Relaxed surfaces of LuS2 (P4/nmm)

Miller indices refer to the conventional cell with roughly a = 3.8 Å, c = 7.8 Å. A slab's termination, or an adsorbate's site, needn't be the most stable one. Unless it was free, the lattice is the bulk crystal's, which may come from another functional.

A (111) slab (10 Lu and 20 S atoms), relaxed in r2SCAN+rVV10:
30
Lattice="5.3487 0 0 2.6743 8.1999 0 0 0 26.5001" pbc="T T F"
S 2.674 2.307 7.83
Lu 5.349 1.557 7.906
S 3.982 7.368 7.951
S 6.715 7.368 7.951
S 5.349 4.167 8.587
Lu 2.674 4.928 8.843
Lu 2.674 0.524 10.017
S 5.349 1.264 10.462
S 4.011 6.336 10.942
S 6.686 6.336 10.942
S 2.674 3.217 11.036
Lu 5.349 3.86 11.214
Lu 2.674 8.073 12.76
S 2.674 0.508 12.912
S 4.017 5.583 13.25
S 6.681 5.583 13.25
S 5.349 2.458 13.588
Lu 2.674 3.094 13.74
Lu 5.349 7.306 15.286
S 2.674 7.949 15.464
S 4.011 4.83 15.558
S 6.686 4.83 15.558
S 2.674 1.702 16.038
Lu 5.349 2.443 16.483
Lu 2.674 6.238 17.658
S 5.349 6.999 17.913
S 1.366 3.798 18.549
S 3.982 3.798 18.549
Lu 2.674 1.41 18.594
S 5.349 0.66 18.67

A (210) slab (28 Lu and 56 S atoms), relaxed in r2SCAN+rVV10 with the first 30 atoms held:
84
Lattice="8.457 0 0 0 15.5031 0 0 0 27.0798" pbc="T T F"
S 6.343 0 11.849
S 2.114 2.862 11.849
Lu 2.114 5.635 11.849
S 6.343 7.752 11.849
S 2.114 10.614 11.849
Lu 2.114 13.387 11.849
S 0.423 0 12.694
Lu 4.651 2.116 12.694
S 4.651 4.889 12.694
S 0.423 7.752 12.694
Lu 4.651 9.868 12.694
S 4.651 12.641 12.694
S 2.96 0 13.54
S 7.188 2.862 13.54
Lu 7.188 5.635 13.54
S 2.96 7.752 13.54
S 7.188 10.614 13.54
Lu 7.188 13.387 13.54
S 5.497 0 14.386
Lu 1.269 2.116 14.386
S 1.269 4.889 14.386
S 5.497 7.752 14.386
Lu 1.269 9.868 14.386
S 1.269 12.641 14.386
S 8.034 0 15.231
S 3.806 2.862 15.231
Lu 3.806 5.635 15.231
S 8.034 7.752 15.231
S 3.806 10.614 15.231
Lu 3.806 13.387 15.231
S 2.083 0.301 7.499
S 4.152 0.345 7.637
S 6.342 4.685 7.569
Lu 6.314 2.079 7.964
S 6.973 14.822 8.286
S 0.574 10.833 8.419
S 0.282 2.608 8.621
S 4.137 7.809 8.621
Lu 0.254 5.237 8.659
Lu 0.672 13.459 8.697
S 7.546 7.68 8.896
S 2.83 4.721 9.246
S 3.123 12.827 9.343
Lu 2.822 2.005 9.414
Lu 2.909 10.155 9.422
S 0.982 7.717 9.755
Lu 5.371 5.611 9.92
S 5.491 10.639 10.148
Lu 5.6 13.316 10.113
S 5.463 2.844 10.232
S 1.165 0.015 10.497
S 3.698 7.745 10.667
Lu 7.955 9.932 10.75
S 4.37 15.478 10.938
S 8.067 12.651 11.048
Lu 8.022 2.184 11.138
S 7.973 4.894 11.071
Lu 6.355 9.935 15.942
S 6.31 4.9 16.032
S 6.403 12.645 16.009
S 1.55 7.727 16.142
Lu 6.422 2.181 16.329
S 2.221 15.496 16.413
S 4.755 7.767 16.583
S 0.457 10.595 16.848
S 0.429 2.887 16.932
Lu 0.32 5.565 16.967
Lu 0.549 13.363 17.159
S 4.938 15.469 17.325
Lu 3.011 2.403 17.657
S 2.797 5.076 17.737
Lu 3.098 9.757 17.666
S 3.089 12.472 17.834
S 6.831 15.431 18.184
Lu 5.248 5.707 18.383
Lu 5.666 12.989 18.421
S 1.783 0.058 18.458
S 5.638 10.36 18.459
S 5.346 3.082 18.661
S 7.404 7.07 18.794
Lu 8.063 9.83 19.116
S 1.768 8.097 19.443
S 8.035 12.437 19.511
S 3.836 8.053 19.58

A (110) slab (10 Lu and 20 S atoms), relaxed in r2SCAN+rVV10 with the first 8 atoms held:
30
Lattice="5.3487 0 0 0 7.7516 0 0 0 28.6117" pbc="T T F"
S 1.337 0 12.969
S 4.012 0 12.969
Lu 2.674 2.116 14.306
S 0 2.862 14.306
S 2.674 4.889 14.306
Lu 0 5.635 14.306
S 1.337 0 15.643
S 4.012 0 15.643
S 1.337 0 7.978
S 5.318 2.882 8.972
S 2.705 4.869 8.972
Lu 2.665 2.221 9.142
Lu 0.009 5.531 9.142
S 1.337 0 10.076
S 4.012 0 10.183
Lu 5.345 2.095 11.621
Lu 2.678 5.656 11.621
S 2.666 2.862 11.682
S 0.009 4.889 11.682
S 2.666 2.862 16.929
S 0.009 4.889 16.929
Lu 5.345 2.095 16.991
Lu 2.678 5.656 16.991
S 4.012 0 18.429
S 1.337 0 18.535
Lu 2.665 2.221 19.47
Lu 0.009 5.531 19.47
S 5.318 2.882 19.64
S 2.705 4.869 19.64
S 1.337 0 20.634

A (100) slab (16 Lu and 32 S atoms), relaxed in r2SCAN+rVV10 with the first 18 atoms held:
48
Lattice="7.5642 0 0 3.7821 7.7516 0 0 0 30.3684" pbc="T T F"
S 2.837 0 13.293
S 6.619 0 13.293
Lu 4.728 2.116 13.293
Lu 8.51 2.116 13.293
S 4.728 4.889 13.293
S 8.51 4.889 13.293
S 0.946 0 15.184
S 4.728 0 15.184
S 2.837 2.862 15.184
S 6.619 2.862 15.184
Lu 2.837 5.635 15.184
Lu 6.619 5.635 15.184
S 2.837 0 17.075
S 6.619 0 17.075
Lu 4.728 2.116 17.075
Lu 8.51 2.116 17.075
S 4.728 4.889 17.075
S 8.51 4.889 17.075
S 10.383 7.572 6.554
S 2.866 2.783 7.637
Lu 2.899 5.359 7.916
S 6.561 0.637 8.487
S 2.479 0.04 9.544
Lu 8.587 2.279 9.482
S 8.557 5.025 9.549
Lu 4.553 2.158 9.593
S 4.758 4.874 9.586
S 1.026 0.031 11.121
S 6.641 2.898 11.358
Lu 6.698 5.697 11.369
S 5.107 0.003 11.481
S 2.823 2.845 11.491
Lu 2.916 5.577 11.465
S 1.325 0.003 18.887
S 6.605 2.845 18.877
Lu 6.699 5.577 18.903
S 2.859 2.898 19.01
Lu 2.916 5.697 18.999
S 4.808 0.031 19.247
S 6.261 0.04 20.825
Lu 8.335 2.158 20.776
S 8.54 4.874 20.782
S 4.775 5.025 20.819
Lu 4.805 2.279 20.886
S 2.779 0.637 21.882
Lu 6.681 5.359 22.452
S 6.648 2.783 22.732
S 6.601 7.572 23.814

A (112) slab (20 Lu and 40 S atoms), relaxed in r2SCAN+rVV10 with the first 24 atoms held:
60
Lattice="9.4178 0 0 0 10.6974 0 0 0 26.2459" pbc="T T F"
S 1.746 2.674 11.497
S 1.746 8.023 11.497
Lu 2.36 0 11.921
Lu 2.36 5.349 11.921
S 4.861 1.337 12.022
S 4.861 4.012 12.022
S 4.861 6.686 12.022
S 4.861 9.36 12.022
Lu 7.363 0 12.124
Lu 7.363 5.349 12.124
S 7.977 2.674 12.547
S 7.977 8.023 12.547
S 0.227 0 13.698
S 0.227 5.349 13.698
Lu 0.841 2.674 14.122
Lu 0.841 8.023 14.122
S 3.342 1.337 14.224
S 3.342 4.012 14.224
S 3.342 6.686 14.224
S 3.342 9.36 14.224
Lu 5.844 2.674 14.325
Lu 5.844 8.023 14.325
S 6.458 0 14.749
S 6.458 5.349 14.749
S 7.843 4.329 7.844
S 7.85 1.057 7.859
S 0.947 8.028 7.873
S 1.607 2.678 8.063
Lu 0.976 5.316 8.149
Lu 0.978 0.04 8.154
S 3.279 5.411 9.31
S 6.518 6.963 9.287
S 3.276 10.633 9.318
S 6.481 9.061 9.357
S 6.573 1.131 9.525
S 6.578 4.202 9.514
Lu 3.867 2.678 9.819
Lu 8.802 2.678 9.883
Lu 3.973 8.009 9.886
Lu 8.853 8.022 10.056
S 0.054 5.388 10.486
S 0.051 10.658 10.49
S 8.15 2.635 15.76
S 8.153 8.063 15.756
Lu 8.768 0.001 16.19
Lu 4.231 0.014 16.36
Lu 4.337 5.345 16.427
Lu 8.82 5.345 16.363
S 1.626 3.821 16.732
S 1.631 6.892 16.721
S 4.925 2.612 16.935
S 4.928 8.088 16.927
S 1.723 9.659 16.889
S 1.686 1.06 16.959
Lu 7.227 2.707 18.097
Lu 7.226 7.983 18.092
S 6.597 5.345 18.183
S 0.361 3.694 18.402
S 0.353 6.966 18.387
S 7.256 10.693 18.373
